Relaxed surfaces of Ga2Li4Zn (R-3m)

Miller indices refer to the conventional cell with roughly a = 4.4 Å, c = 18.5 Å. A slab's termination, or an adsorbate's site, needn't be the most stable one. Unless it was free, the lattice is the bulk crystal's, which may come from another functional.

A (10-11) slab (8 Ga, 16 Li and 4 Zn atoms), relaxed in r2SCAN:
28
Lattice="4.3876 0 0 -2.1938 6.2945 0 0 0 28.4031" pbc="T T F"
Li 2.194 1.851 6.812
Li 0 4.972 7.239
Ga 0 2.512 8.101
Zn 0 0.091 8.497
Ga 2.194 3.867 8.719
Li 2.194 1.359 9.56
Li 0 4.845 9.953
Li 0 2.258 10.774
Li 2.194 5.815 11.159
Ga 2.194 3.287 11.882
Zn 2.194 0.791 12.296
Ga 0 4.58 12.72
Li 0 2.034 13.438
Li 2.194 5.593 13.817
Li 2.194 2.995 14.586
Li 2.194 0.26 14.965
Ga 0 4.009 15.683
Zn 0 1.503 16.107
Ga 2.194 5.301 16.521
Li 2.194 2.773 17.245
Li 2.194 0.036 17.629
Li 0 3.744 18.45
Li 0 0.935 18.843
Ga 2.194 4.722 19.684
Zn 2.194 2.203 19.906
Ga 0 6.076 20.302
Li 0 3.616 21.164
Li 0 0.443 21.591

A (01-12) slab (8 Ga, 16 Li and 4 Zn atoms), relaxed in r2SCAN:
28
Lattice="4.3876 0 0 0 6.6658 0 0 0 27.7124" pbc="T T F"
Li 0 4.061 6.667
Li 0 0.88 7.449
Ga 2.194 2.772 7.567
Zn 2.194 5.073 8.545
Li 0 3.023 9.148
Ga 2.194 0.908 9.335
Li 0 5.741 9.871
Li 2.194 3.213 10.545
Ga 0 1.384 11.17
Li 2.194 5.914 11.453
Zn 0 3.785 12.062
Li 2.194 1.664 12.702
Ga 0 6.164 13.024
Li 2.194 4.25 13.567
Li 0 1.862 14.145
Ga 2.194 6.614 14.688
Li 0 4.447 15.01
Zn 2.194 2.326 15.65
Li 0 0.198 16.259
Ga 2.194 4.727 16.542
Li 0 2.898 17.168
Li 2.194 0.371 17.842
Ga 0 5.204 18.378
Li 2.194 3.088 18.564
Zn 0 1.039 19.167
Ga 0 3.339 20.146
Li 2.194 5.231 20.264
Li 2.194 2.05 21.045

A (20-25) slab (14 Ga, 28 Li and 7 Zn atoms), relaxed in r2SCAN with the first 20 atoms held:
49
Lattice="4.3876 0 0 -2.1938 13.8626 0 0 0 26.7834" pbc="T T F"
Ga 0 10.063 11.164
Li 2.194 1.474 11.303
Li 2.194 6.325 11.66
Ga 2.194 11.599 11.799
Li 0 2.695 12.1
Zn 0 7.799 12.326
Li 0 12.904 12.553
Ga 2.194 4 12.854
Li 2.194 9.273 12.993
Li 0 0.262 13.35
Ga 0 5.536 13.489
Li 0 10.494 13.79
Zn 2.194 1.736 14.016
Li 2.194 6.84 14.243
Ga 2.194 11.799 14.544
Li 0 3.21 14.683
Li 0 8.061 15.04
Ga 0 13.335 15.179
Li 2.194 4.431 15.48
Zn 2.194 9.535 15.706
Li 0 7.434 6.915
Ga 2.194 8.428 7.967
Li 2.194 11.283 7.984
Li 0 4.393 8.074
Li 2.194 1.117 8.481
Ga 0 9.84 8.468
Zn 2.194 6.097 8.877
Ga 0 2.208 9.528
Li 0 7.516 9.653
Ga 2.194 3.686 9.805
Li 0 12.265 9.844
Li 2.194 8.981 10.427
Zn 0 0.005 10.619
Li 0 4.983 10.759
Li 0 0.814 15.856
Ga 0 5.834 16.431
Li 0 10.923 16.367
Li 2.194 1.997 16.761
Ga 2.194 7.323 16.836
Li 2.194 12.307 17.17
Zn 0 3.464 17.385
Li 0 8.267 17.888
Ga 0 13.599 18.069
Li 2.194 5.132 18.211
Ga 0 1.229 18.436
Li 2.194 9.654 18.662
Zn 0 11.162 18.902
Li 2.194 2.112 19.563
Li 2.194 12.81 19.815

A (11-20) slab (10 Ga, 20 Li and 5 Zn atoms), relaxed in r2SCAN:
35
Lattice="6.6658 0 0 -2.888 7.0294 0 0 0 22.8352" pbc="T T F"
Li 4.696 1.802 6.838
Li -0.918 5.227 6.838
Li 0.704 2.912 6.895
Li 3.074 4.117 6.895
Ga 2.343 0.89 7.083
Ga 1.435 6.139 7.083
Zn 0 0 7.269
Zn -1.444 3.515 9.018
Ga 2.86 2.562 9.142
Ga 0.917 4.467 9.142
Li 4.553 0.574 9.256
Li 0.46 1.585 9.267
Li 3.318 5.444 9.267
Li -0.775 6.456 9.256
Zn 0 0 11.418
Ga 2.376 0.977 11.418
Li 4.799 2.016 11.418
Li 0.68 3.048 11.418
Li 3.098 3.981 11.418
Li -1.021 5.013 11.418
Ga 1.402 6.052 11.418
Li 4.553 0.574 13.579
Li 0.46 1.585 13.568
Li 3.318 5.444 13.568
Li -0.775 6.456 13.579
Ga 2.86 2.562 13.693
Ga 0.917 4.467 13.693
Zn -1.444 3.515 13.818
Zn 0 0 15.567
Ga 2.343 0.89 15.752
Ga 1.435 6.139 15.752
Li 0.704 2.912 15.94
Li 3.074 4.117 15.94
Li 4.696 1.802 15.998
Li -0.918 5.227 15.998
